Relaxed structures: amorphous SiO2/HfO2 with an oxide layer of 50% Ta and 50% Zr

Each slab has the added oxide between SiO2 below and HfO2 above. Learned potentials melted, quenched and relaxed it. DFT then relaxed only its middle, for up to 12 steps.

A slab (Hf24O114Si24Ta4Zr4), relaxed in r2SCAN:
170
Lattice="10.5 0 0 0 10.5 0 0 0 29" pbc="T T F"
O 4.412 6.795 5.02
O 7.144 5.593 5.121
O 6.762 8.245 5.159
O 9.366 8.758 5.168
O 7.743 0.365 5.354
O 1.712 7.989 5.35
Si 6.051 6.814 5.535
O 9.973 4.476 5.602
O 1.966 5.513 5.556
Si 2.872 6.86 5.74
Si 7.913 9.271 5.748
O 7.751 3.126 5.899
Si 8.308 4.665 5.925
O 5.55 1.588 6.029
Si 0.274 8.526 5.988
Si 7.18 1.645 6.229
Si 0.908 4.649 6.462
O 0.64 10.018 6.479
O 3.124 0.401 6.58
O 1.903 3.441 6.985
Si 4.538 0.977 7.148
O 5.881 6.712 7.147
O 10.245 7.582 7.188
O 8.402 5.485 7.322
O 3.268 7.054 7.318
O 7.734 9.245 7.397
Si 1.796 0.036 7.45
O 4.245 4.676 7.523
O 7.498 1.3 7.807
O 0.429 5.288 7.894
Si 4.544 6.226 7.905
Si 3.195 3.532 7.997
Si 9.655 6.299 7.973
O 5.365 10.351 7.998
O 4.045 2.17 8.105
O 1.057 1.199 8.345
Si 6.973 10.341 8.356
O 2.264 9.379 8.496
O 2.397 3.296 9.445
O 4.34 6.231 9.499
O 9.549 6.81 9.539
Si 1.507 1.934 9.724
O 7.24 10.16 9.897
Si 2.255 9.522 10.125
O 1.165 8.354 10.38
O 2.101 0.618 10.518
O 0.238 2.434 10.554
Si 10.28 7.658 10.754
Si 4.053 5.657 11.001
O 3.471 9.12 11.144
Si 7.186 0.566 11.237
O 4.433 4.089 11.181
O 5.804 1.434 11.278
O 8.356 1.663 11.255
O 9.459 8.951 11.313
O 2.549 5.888 11.616
Si 9.664 2.476 11.735
O 5.134 6.546 11.792
O 7.785 7.228 11.91
O 9.385 4.001 12.113
O 0.098 6.651 12.052
Ta 5.423 2.918 12.384
O 6.707 4.297 12.446
Si 8.287 8.679 12.409
O 7.288 9.964 12.409
Zr 8.219 5.486 12.763
Si 1.606 6.518 12.808
Si 3.358 9.043 12.777
O 10.228 1.651 13.052
O 2.1 8.054 13.133
Si 5.103 6.925 13.344
O 3.815 2.549 13.405
O 4.756 8.511 13.417
O 3.112 10.486 13.453
O 6.437 2.179 13.869
O 8.833 8.559 13.925
O 3.844 6.162 13.983
O 6.471 6.472 14.072
O 1.309 5.665 14.215
Si 3.412 1.289 14.358
O 8.737 5.398 14.745
Ta 0.129 1.626 14.874
O 1.979 1.642 15.068
O 4.454 1.122 15.566
O 10.033 3.178 15.571
O 5.126 4.607 15.647
O 10.092 0.071 15.718
Hf 3.307 5.343 15.685
Hf 6.28 1.915 15.793
Hf 6.895 5.511 15.812
Zr 9.12 8.74 15.843
Zr 10.449 5.275 15.867
O 10.371 7.28 16.208
O 7.363 0.379 16.319
O 7.383 3.607 16.349
O 7.525 7.405 16.417
O 1.816 4.163 16.467
O 2.807 7.09 16.562
O 9.165 5.183 17.725
O 3.779 5 17.846
O 8.736 9.139 17.994
O 0.978 2.115 18.145
O 6.134 2.065 18.054
O 3.406 2.164 18.108
O 6.453 5.63 18.05
O 0.962 9.168 18.074
O 3.383 9.255 18.103
O 8.695 2.05 18.177
Ta 2.175 7.599 18.218
O 6.192 9.128 18.248
O 1.27 5.739 18.309
Hf 7.496 0.358 18.362
Ta 2.287 3.784 18.382
Hf 7.639 3.758 18.37
Hf 7.397 7.503 18.41
Hf 2.259 0.442 18.486
Hf 4.887 5.499 19.519
O 3.636 7.214 19.46
Hf 4.84 2.128 19.635
Hf 10.077 2.08 19.627
Hf 10.166 5.584 19.559
Zr 4.78 9.122 19.631
Hf 10.088 9.09 19.61
O 8.961 7.262 19.688
O 8.973 0.292 19.885
O 3.662 0.426 19.925
O 9.007 3.89 19.922
O 6.219 3.844 19.997
O 1.035 3.85 19.977
O 3.632 3.859 19.956
O 0.987 7.48 20.036
O 0.991 0.34 20.061
O 6.192 0.414 20.07
O 6.109 7.302 20.07
O 5.069 2.11 21.741
O 10.323 2.109 21.717
O 5.068 5.609 21.74
O 10.322 5.608 21.717
O 5.068 9.109 21.741
O 10.321 9.108 21.717
O 2.351 2.102 21.926
O 7.596 2.111 21.925
O 2.35 5.604 21.924
O 7.595 5.609 21.925
O 2.351 9.105 21.927
O 7.593 9.11 21.927
Hf 1.236 0.354 22.205
Hf 6.481 0.36 22.222
Hf 1.236 3.853 22.202
Hf 6.481 3.859 22.223
Hf 1.236 7.354 22.202
Hf 6.481 7.358 22.222
Hf 3.816 2.103 23.324
Hf 9.073 2.108 23.305
Hf 3.815 5.603 23.322
Hf 9.073 5.607 23.304
Hf 3.816 9.103 23.324
Hf 9.072 9.108 23.305
O 2.668 0.353 23.745
O 5.111 0.357 23.697
O 7.925 0.361 23.74
O 10.364 0.358 23.672
O 2.668 3.853 23.74
O 5.112 3.857 23.698
O 7.927 3.86 23.741
O 10.367 3.855 23.673
O 2.668 7.353 23.74
O 5.112 7.355 23.697
O 7.926 7.358 23.739
O 10.365 7.359 23.672

A slab (Hf24O114Si24Ta4Zr4), relaxed in r2SCAN:
170
Lattice="10.5 0 0 0 10.5 0 0 0 29" pbc="T T F"
O 4.008 6.889 5.038
O 0.987 2.714 5.176
O 1.86 5.415 5.164
O 1.375 8.033 5.221
O 0.278 0.039 5.368
O 5.607 4.732 5.408
O 6.736 7.254 5.422
Si 2.464 6.873 5.634
O 9.162 8.438 5.576
Si 5.41 6.345 5.732
O 5.872 1.86 5.759
Si 0.933 4.253 5.797
O 9.908 4.815 5.903
Si 0.179 8.973 5.875
Si 1.073 1.298 6.027
O 6.916 9.828 6.021
O 2.594 0.757 6.248
Si 6.163 3.413 6.225
O 7.766 3.491 6.244
Si 7.649 8.38 6.213
Si 6.219 0.589 6.756
Si 8.824 4.387 7.043
O 1.383 4.031 7.327
O 5.21 6.527 7.33
O 2.664 7.051 7.254
O 4.829 0.07 7.452
O 0.377 8.959 7.473
O 0.527 1.597 7.557
Si 3.307 0.58 7.703
O 5.564 3.476 7.726
O 8.032 5.595 7.723
O 7.77 8.082 7.824
O 7.292 1.156 7.868
Si 3.836 6.4 8.181
O 3.392 2.081 8.326
Si 0.557 3.048 8.306
O 9.531 3.603 8.284
O 3.46 4.846 8.304
Si 4.21 3.451 8.589
Si 7.955 6.793 8.744
O 2.446 10.055 8.666
Si 1.087 9.255 8.893
O 9.407 6.765 9.382
Si 7.279 0.762 9.519
O 4.135 7.212 9.525
O 1.281 7.832 9.671
O 1.108 3.277 9.8
O 6.776 6.574 9.806
O 8.199 9.956 9.922
O 0.225 10.187 9.896
O 5.758 0.311 10.001
O 4.646 3.52 10.162
Si 0.043 7.112 10.438
Si 5.412 7.046 10.521
O 7.702 1.889 10.64
Si 9.519 9.76 10.893
Si 1.145 4.223 11.12
O 0.503 5.706 11.067
O 5.748 8.441 11.219
O 9.837 8.226 11.398
Si 5.454 10.025 11.386
Si 4.269 4.387 11.475
O 4.953 5.857 11.507
O 2.662 4.442 11.579
O 4.039 10.171 12.139
O 9.381 0.166 12.203
O 0.297 3.375 12.213
O 6.428 0.092 12.621
Zr 7.918 1.47 12.59
O 4.811 3.7 12.813
O 6.969 2.801 13.8
Si 0.294 3.092 13.79
O 4.905 7.764 13.873
O 9.629 2.01 14.129
Si 5.832 3.899 14.065
O 7.979 8.228 14.132
Zr 4.559 9.973 14.094
O 6.501 5.407 14.185
O 1.775 2.578 14.283
O 2.381 6.103 14.364
O 10.393 4.387 14.654
Ta 6.559 7.226 14.778
O 4.053 1.156 14.967
O 2.99 9.061 15.054
O 4.776 3.698 15.333
Ta 3.497 7.289 15.262
O 7.987 0.267 15.613
Ta 3.158 2.667 15.576
O 10.403 7.369 15.619
O 5.876 9.457 15.596
Hf 0.896 5.694 15.698
Zr 9.131 8.797 15.793
Zr 9.221 1.652 16.159
O 5.125 6.804 16.257
O 0.041 10.47 16.273
O 7.805 3.221 16.404
O 7.64 7.22 16.393
O 2.135 4.163 16.463
O 2.356 6.99 16.78
O 2.535 1.81 17.209
Hf 6.677 10.33 17.236
O 8.389 9.256 17.686
O 5.568 1.692 17.819
O 0.066 1.973 17.909
O 0.186 5.281 17.876
Hf 1.268 0.14 17.954
O 8.01 1.399 18.013
O 5.496 4.739 18.008
Hf 6.54 6.65 18.027
Ta 7.004 3.297 18.052
O 7.889 5.102 18.073
O 5.814 8.68 18.147
O 0.48 8.739 18.223
Hf 1.544 3.535 18.357
Hf 1.487 6.987 18.6
O 3.224 10.354 18.836
O 2.554 5.266 18.924
O 8.13 7.083 19.432
Hf 4.397 1.514 19.47
Hf 9.328 5.214 19.506
Hf 9.281 8.74 19.519
O 3.065 3.011 19.571
O 8.226 3.336 19.617
Hf 4.443 8.782 19.61
Hf 9.308 1.555 19.653
Hf 4.322 4.857 19.651
O 2.818 7.754 19.69
O 0.453 0.216 19.835
O 5.355 6.736 19.874
O 0.26 3.552 20.008
O 5.587 3.245 20.06
O 0.096 6.854 20.089
O 8.37 10.374 20.088
O 5.502 10.462 20.143
O 4.376 1.651 21.719
O 9.627 1.655 21.708
O 4.376 5.151 21.719
O 9.63 5.157 21.705
O 4.373 8.659 21.72
O 9.627 8.665 21.705
O 1.658 1.656 21.911
O 6.904 1.653 21.913
O 1.659 5.153 21.907
O 6.904 5.156 21.905
O 1.656 8.657 21.912
O 6.902 8.656 21.907
Hf 0.544 3.404 22.19
Hf 5.791 3.404 22.2
Hf 0.546 6.905 22.189
Hf 5.79 6.905 22.2
Hf 0.542 10.408 22.193
Hf 5.788 10.405 22.203
Hf 3.128 1.652 23.305
Hf 8.382 1.654 23.296
Hf 3.127 5.15 23.303
Hf 8.381 5.156 23.29
Hf 3.126 8.654 23.306
Hf 8.379 8.656 23.291
O 1.98 3.405 23.727
O 4.425 3.4 23.675
O 7.235 3.408 23.721
O 9.675 3.406 23.661
O 1.983 6.902 23.721
O 4.425 6.903 23.676
O 7.236 6.907 23.719
O 9.677 6.908 23.658
O 1.98 10.406 23.726
O 4.424 10.403 23.681
O 7.234 10.403 23.724
O 9.676 10.408 23.668

A slab (Hf24O114Si24Ta4Zr4), relaxed in r2SCAN:
170
Lattice="10.5 0 0 0 10.5 0 0 0 30" pbc="T T F"
O 7.545 0.778 5.419
O 10.329 0.141 5.535
O 1.851 8.677 5.647
O 4.796 1.503 5.763
O 2.276 0.732 5.913
O 6.737 3.185 5.931
O 2.401 5.958 5.865
Si 8.825 0.057 6.148
O 4.416 7.71 6.148
O 8.548 8.969 6.143
Si 6.364 1.635 6.176
Si 1.202 10.078 6.24
O 6.147 5.694 6.343
Si 2.773 7.508 6.3
O 2.776 3.269 6.423
Si 3.366 1.736 6.53
Si 2.027 4.667 6.833
O 0.393 4.509 6.879
Si 6.69 4.343 7.043
O 9.346 6.672 7.084
Si 5.548 6.995 7.104
Si 8.456 7.984 7.408
O 8.212 4.478 7.586
O 6.854 7.806 7.616
O 8.913 0.657 7.68
Si 9.656 5.201 7.695
O 6.475 1.238 7.758
O 0.888 9.844 7.831
O 2.497 7.604 7.9
O 3.584 1.217 8.045
O 5.593 3.934 8.186
O 2.55 5.073 8.321
O 4.798 6.534 8.465
Si 7.773 1.135 8.742
O 9.142 8.653 8.713
Si 3.217 6.475 8.811
Si 0.05 9.358 9.133
O 10.115 5.268 9.242
O 8.261 2.528 9.401
Si 3.835 1.116 9.639
Si 5.327 3.695 9.763
O 7.361 0.196 9.99
O 5.088 2.108 10.008
O 10.176 0.071 10.136
O 0.896 8.328 10.066
O 4.302 10.13 10.16
O 3.978 4.349 10.365
O 3.067 6.793 10.364
O 6.639 4.296 10.511
O 2.547 1.467 10.553
Si 7.901 3.308 10.789
Si 10.366 5.077 10.828
O 1.396 4.593 11.17
O 9.237 4.026 11.32
O 10.166 6.526 11.514
Si 7.27 0.606 11.569
Si 2.939 4.332 11.609
Si 0.588 7.836 11.589
Si 4.543 9.854 11.749
Si 10.128 0.044 11.761
O 7.277 2.212 11.797
Si 3.329 7.092 11.919
O 4.416 8.262 12.085
O 0.698 1.151 12.221
Si 2.335 1.445 12.247
O 6.023 10.309 12.198
O 8.631 0.198 12.318
O 10.465 9.08 12.379
O 2.999 2.98 12.467
O 1.907 7.551 12.49
O 3.465 0.251 12.611
O 3.583 5.577 12.584
O 9.479 5.305 13.857
O 6.461 5.379 13.934
O 2.114 1.685 14.104
O 5.915 1.88 14.32
O 9.367 1.966 14.567
Ta 4.868 5.603 14.818
O 4.251 7.398 14.802
Ta 8.218 5.55 15.005
O 7.93 7.496 15.032
Zr 4.11 1.773 15.129
Ta 0.572 2.122 15.172
O 3.805 4.032 15.263
Zr 7.434 1.952 15.604
O 0.787 3.881 15.556
O 7.804 3.847 15.821
O 3.483 10.454 15.84
O 8.295 0.072 16.226
O 2.177 6.188 16.246
Hf 3.951 8.529 16.41
O 5.651 5.72 16.459
Hf 7.692 8.607 16.574
O 2.52 2.216 16.651
O 9.473 6.035 16.669
Zr 0.642 7.355 16.667
O 5.801 9.292 16.667
O 0.2 1.101 16.811
O 5.412 1.674 16.767
Hf 2.33 4.303 16.861
O 1.929 8.885 16.925
O 9.641 8.806 17.489
Zr 2.22 0.423 17.646
O 7.741 1.785 17.908
Ta 9.298 0.314 18.068
O 7.233 7.229 18.068
O 4.193 7.345 18.122
Hf 5.853 0.413 18.218
O 3.969 4.387 18.241
O 0.639 4.127 18.261
O 3.964 10.053 18.442
O 7.57 4.611 18.53
Hf 5.706 5.743 18.543
O 7.577 9.834 18.541
O 0.74 6.85 18.571
Hf 9.481 5.498 18.657
O 0.603 10.31 18.844
O 2.404 1.835 19.287
O 9.47 1.722 19.537
O 5.699 1.867 19.622
Hf 7.578 2.958 19.651
Hf 4 3.138 19.835
Hf 4.164 8.432 19.823
Hf 0.352 8.465 19.799
Hf 0.69 2.899 19.854
Hf 7.495 8.208 19.87
O 9.169 6.99 19.952
O 5.745 7.014 20.131
O 5.718 4.306 20.247
O 9.386 4.147 20.276
O 2.267 8.961 20.318
O 9.197 9.507 20.342
O 5.783 9.576 20.262
O 2.278 4.134 20.42
O 0.519 3.024 21.965
O 4.021 3.024 21.962
O 7.523 3.026 21.96
O 0.513 8.275 21.957
O 4.022 8.274 21.957
O 7.532 8.276 21.957
O 7.523 0.302 22.148
O 7.52 5.552 22.149
O 0.52 0.303 22.151
O 4.021 0.299 22.153
O 4.019 5.549 22.154
O 0.518 5.55 22.153
Hf 2.267 4.435 22.447
Hf 5.771 4.436 22.444
Hf 9.268 4.433 22.445
Hf 2.268 9.688 22.44
Hf 5.773 9.687 22.439
Hf 9.271 9.683 22.442
Hf 0.52 1.769 23.547
Hf 4.021 1.771 23.544
Hf 7.523 1.769 23.542
Hf 0.517 7.022 23.541
Hf 4.02 7.021 23.541
Hf 7.522 7.021 23.54
O 2.27 3.064 23.92
O 5.772 3.063 23.915
O 9.266 3.061 23.918
O 2.266 8.315 23.908
O 5.773 8.314 23.909
O 9.271 8.313 23.92
O 2.27 0.623 23.968
O 5.772 0.622 23.967
O 9.27 0.618 23.97
O 2.269 5.875 23.969
O 5.771 5.874 23.967
O 9.267 5.87 23.969

A slab (Hf24O114Si24Ta4Zr4), relaxed in r2SCAN:
170
Lattice="10.5 0 0 0 10.5 0 0 0 30" pbc="T T F"
O 3.939 5.173 5.521
O 6.318 6.711 5.498
O 8.316 8.392 5.677
O 9.181 1.003 5.818
O 1.421 1.264 5.752
O 1.202 4.577 5.816
O 3.978 0.631 5.953
O 8.992 4.563 6.015
O 10.44 6.802 6.024
O 5.67 9.144 5.985
O 0.269 9.429 5.953
O 6.534 1.057 6.177
Si 5.37 5.598 6.19
Si 0.126 0.5 6.336
O 6.305 4.277 6.346
Si 6.825 8.054 6.259
Si 2.709 4.539 6.409
Si 9.786 8.22 6.383
Si 10.389 5.257 6.497
Si 5.329 0.082 6.627
Si 2.78 1.459 6.621
O 3.137 3.019 6.706
Si 7.97 1.132 6.9
Si 7.769 4.099 7.005
O 8.038 2.604 7.535
O 4.993 6.322 7.59
O 2.613 5.385 7.793
O 0.086 0.824 7.948
O 7.034 8.044 7.888
O 9.595 8.329 7.998
O 8.042 10.459 8.012
O 2.591 0.856 8.122
O 10.423 5.112 8.132
O 5.168 0.045 8.25
O 7.86 4.992 8.354
Si 3.793 6.082 8.634
Si 8.206 8.943 8.577
Si 1.27 0.757 9.049
Si 9.235 4.966 9.224
O 3.749 7.502 9.381
O 4.143 5.008 9.824
Si 5.134 0.022 9.867
O 1.434 2.076 10.027
O 0.851 9.957 9.973
O 9.326 3.61 10.06
O 8.611 9.113 10.128
O 8.972 6.213 10.269
O 6.444 0.826 10.381
O 9.424 1.041 10.535
O 6.327 6.869 10.537
O 3.826 0.668 10.579
Si 4.837 7.536 10.63
O 5.213 9.096 10.658
Si 9.88 10.013 10.691
Si 9.269 2.498 11.218
Si 7.73 6.502 11.306
O 2.208 4.328 11.425
Si 3.691 5.049 11.398
Si 1.607 2.794 11.491
O 3.972 6.681 11.771
Si 6.755 1.126 11.955
O 7.823 2.364 11.961
O 0.093 2.8 12.134
Si 3.78 0.826 12.223
O 7.47 5.199 12.191
O 9.936 9.572 12.252
O 2.598 1.921 12.446
O 4.621 4.249 12.42
O 8.078 7.7 12.383
O 5.288 1.364 12.643
O 7.419 10.327 12.674
Si 8.505 9.172 12.925
O 3.443 9.961 13.022
Zr 6.185 4.625 13.578
O 1.708 6.88 14.276
O 7.006 3.083 14.352
O 9.48 5.918 14.435
O 6.654 6.526 14.512
O 8.654 8.932 14.539
Zr 2.974 8.743 14.559
Ta 8.353 7.119 15.158
O 4.101 7.328 15.369
O 1.315 9.337 15.393
Ta 0.727 6.114 15.577
O 0.471 4.169 15.748
O 5.377 4.584 15.675
O 10.176 1.047 15.837
O 3.881 9.958 16.005
O 6.39 0.939 16.2
Hf 6.51 2.932 16.235
Hf 5.507 6.502 16.333
O 10.016 7.495 16.329
Ta 0.53 2.493 16.64
O 6.227 8.513 16.658
O 2.404 2.732 16.809
Zr 0.068 9.688 16.76
O 7.66 6.44 16.883
O 8.238 3.36 16.968
O 1.922 6.396 17.012
Ta 5.418 10.137 17.053
O 0.984 0.697 17.93
O 4.313 1.165 18.16
O 5.502 3.267 18.154
O 4.616 5.953 18.181
O 1.545 8.843 18.275
O 10.367 2.788 18.384
Zr 3.408 3.42 18.385
O 9.4 8.819 18.458
O 9.807 5.479 18.557
Hf 2.827 7.105 18.636
O 4.079 8.869 18.562
Hf 8.451 7.032 18.692
Hf 2.749 0.068 18.829
Hf 8.54 3.664 18.876
O 6.329 10.338 18.938
O 2.278 4.971 19.214
O 7.404 5.183 19.482
O 2.377 2.172 19.573
O 6.763 7.502 19.678
Hf 5.652 1.775 19.791
O 7.518 2.246 19.763
Hf 5.545 5.504 20.001
Hf 0.252 8.912 20.037
Hf 0.458 1.677 20.101
Hf 0.532 5.456 20.114
Hf 5.455 8.921 20.087
O 1.562 7.227 20.189
O 4.615 3.678 20.44
O 1.636 10.413 20.449
O 9.662 0.167 20.528
O 4.314 7.112 20.53
O 9.574 7.135 20.536
O 4.375 0.177 20.579
O 9.946 3.625 20.581
O 0.344 1.883 22.193
O 5.594 1.883 22.195
O 0.344 5.392 22.191
O 5.594 5.388 22.195
O 0.346 8.89 22.192
O 5.595 8.889 22.194
O 3.067 1.893 22.388
O 8.316 1.894 22.388
O 3.067 5.392 22.389
O 8.316 5.393 22.387
O 3.067 8.892 22.387
O 8.318 8.891 22.388
Hf 4.183 0.142 22.677
Hf 9.432 0.142 22.676
Hf 4.181 3.643 22.681
Hf 9.43 3.644 22.677
Hf 4.182 7.143 22.678
Hf 9.432 7.142 22.675
Hf 1.596 1.889 23.777
Hf 6.847 1.89 23.779
Hf 1.595 5.391 23.777
Hf 6.847 5.391 23.779
Hf 1.596 8.891 23.777
Hf 6.848 8.89 23.778
O 0.303 0.142 24.149
O 0.304 3.643 24.147
O 0.303 7.144 24.149
O 2.744 0.141 24.201
O 5.554 0.143 24.15
O 7.995 0.141 24.201
O 2.744 3.641 24.205
O 5.554 3.641 24.152
O 7.995 3.643 24.204
O 2.744 7.141 24.202
O 5.554 7.145 24.151
O 7.995 7.14 24.203

A slab (Hf24O114Si24Ta4Zr4), relaxed in r2SCAN:
170
Lattice="10.5 0 0 0 10.5 0 0 0 30" pbc="T T F"
O 1.486 5.811 5.357
O 2.027 2.975 5.613
O 1.448 0.438 5.651
O 0.643 8.482 5.714
O 9.312 0.175 6.032
O 3.98 1.221 6.029
O 10.128 4.132 6.11
Si 1.259 4.335 6.071
O 6.756 0.891 6.194
Si 2.407 1.551 6.347
Si 1.515 7.2 6.267
O 5.111 9.277 6.275
Si 0.287 9.986 6.273
O 3.102 7.544 6.48
Si 5.26 0.381 6.599
Si 8.188 0.898 7.006
Si 4.492 8.036 7.158
O 8.543 2.497 7.333
O 7.865 5.227 7.287
Si 9.067 4.085 7.366
O 5.612 6.841 7.354
O 1.867 4.511 7.574
O 0.76 6.857 7.673
O 0.387 9.993 7.896
O 2.063 1.444 7.977
O 5.217 0.581 8.2
Si 6.961 6.324 8.152
O 8.077 10.421 8.351
Si 0.943 5.465 8.494
O 10.018 4.666 8.617
O 7.754 7.709 8.585
O 4.125 8.691 8.615
Si 0.948 0.635 8.898
O 10.246 1.646 9.29
Si 7.724 9.166 9.302
Si 4.861 9.972 9.308
O 6.742 5.388 9.517
O 1.59 5.914 9.878
O 6.25 9.41 9.923
O 1.51 0.003 10.259
O 8.257 3.154 10.271
O 4.062 0.175 10.509
O 8.796 9.209 10.498
Si 9.596 2.283 10.631
Si 7.434 4.503 10.708
Si 2.685 0.297 11.342
O 0.262 3.2 11.283
Si 2.102 6.148 11.382
O 8.546 5.398 11.507
O 3.363 7.179 11.504
O 9.233 1.076 11.663
O 6.292 4.094 11.818
O 2.457 4.617 11.846
O 2.485 1.837 11.879
Si 8.933 9.999 11.904
Si 1.649 3.229 12.118
O 0.933 6.861 12.265
O 7.065 7.352 12.263
O 2.667 9.604 12.452
Si 3.586 8.26 12.736
O 10.156 9.247 12.652
Si 8.097 6.237 12.806
O 7.56 9.885 12.768
O 5.075 8.883 12.85
Si 6.623 8.622 13.182
Si 0.107 7.821 13.278
Si 6.069 4.368 13.415
O 9.269 6.946 13.64
O 1.246 3.394 13.673
O 4.711 5.119 13.796
O 7.364 5.268 13.892
O 3.247 7.425 14.078
O 6.147 3.018 14.354
O 0.784 8.076 14.695
O 6.893 8.222 14.73
O 2.127 1.16 14.905
Ta 0.753 2.441 15.238
Zr 3.474 5.827 15.244
O 9.85 1.262 15.319
O 10.141 4.015 15.775
Ta 5.215 2.745 15.993
O 3.726 3.825 16.001
O 4.662 1.013 16.127
Zr 7.94 7.515 16.275
O 4.861 6.563 16.422
O 3.401 9.063 16.468
O 9.69 6.476 16.569
Zr 2.72 0.509 16.654
Zr 0.651 7.905 16.659
O 9.096 9.1 16.679
O 2 6.296 16.826
O 0.981 9.963 16.946
O 1.423 2.298 17.063
Hf 9.716 0.485 17.206
Ta 9.188 4.444 17.296
O 7.553 5.639 17.343
O 8.791 2.571 17.537
O 6.173 2.927 17.547
Ta 4.535 8.091 17.486
O 6.503 8.312 17.567
O 0.148 4.473 18.585
O 3.137 1.073 18.731
O 8.302 0.394 18.795
O 3.455 7.204 18.791
O 0.649 7.644 18.796
O 0.252 0.965 18.907
Hf 1.753 5.984 19.018
O 2.775 4.174 19.083
O 8.47 7.737 19.097
O 4.815 9.312 19.06
Hf 7.192 2.261 19.223
Hf 1.669 2.435 19.175
O 8.134 4.241 19.287
Hf 7.206 6.104 19.413
Hf 7.005 9.312 19.401
O 5.379 5.512 19.779
O 6.219 0.554 20.079
O 5.442 2.768 20.168
Hf 4.257 0.737 20.421
O 6.235 7.751 20.45
Hf 9.921 7.798 20.546
Hf 9.726 0.6 20.613
Hf 4.162 4.196 20.571
Hf 9.695 4.26 20.647
Hf 4.264 7.763 20.614
O 0.377 2.63 20.735
O 0.418 5.919 20.671
O 0.348 9.503 20.826
O 3.015 2.359 21.004
O 8.33 2.365 20.98
O 3.071 6.061 21.026
O 8.315 9.498 21.047
O 8.351 5.966 21.093
O 3.354 9.501 21.11
O 4.279 0.721 22.719
O 9.525 0.731 22.707
O 4.282 4.224 22.717
O 9.527 4.228 22.711
O 4.283 7.716 22.722
O 9.53 7.725 22.712
O 1.752 0.716 22.903
O 6.998 0.731 22.911
O 1.752 4.216 22.905
O 7 4.233 22.916
O 1.756 7.715 22.91
O 7 7.728 22.914
Hf 2.868 2.468 23.197
Hf 8.114 2.481 23.196
Hf 2.87 5.964 23.2
Hf 8.116 5.98 23.2
Hf 2.868 9.467 23.201
Hf 8.113 9.48 23.194
Hf 0.278 0.719 24.291
Hf 5.53 0.726 24.305
Hf 0.279 4.216 24.294
Hf 5.529 4.226 24.307
Hf 0.281 7.717 24.296
Hf 5.531 7.723 24.309
O 1.427 2.465 24.718
O 4.235 2.476 24.674
O 6.678 2.477 24.727
O 9.486 2.476 24.667
O 1.425 5.963 24.719
O 4.232 5.968 24.682
O 6.678 5.98 24.733
O 9.484 5.974 24.673
O 1.423 9.466 24.719
O 4.232 9.473 24.68
O 6.675 9.477 24.724
O 9.483 9.48 24.665
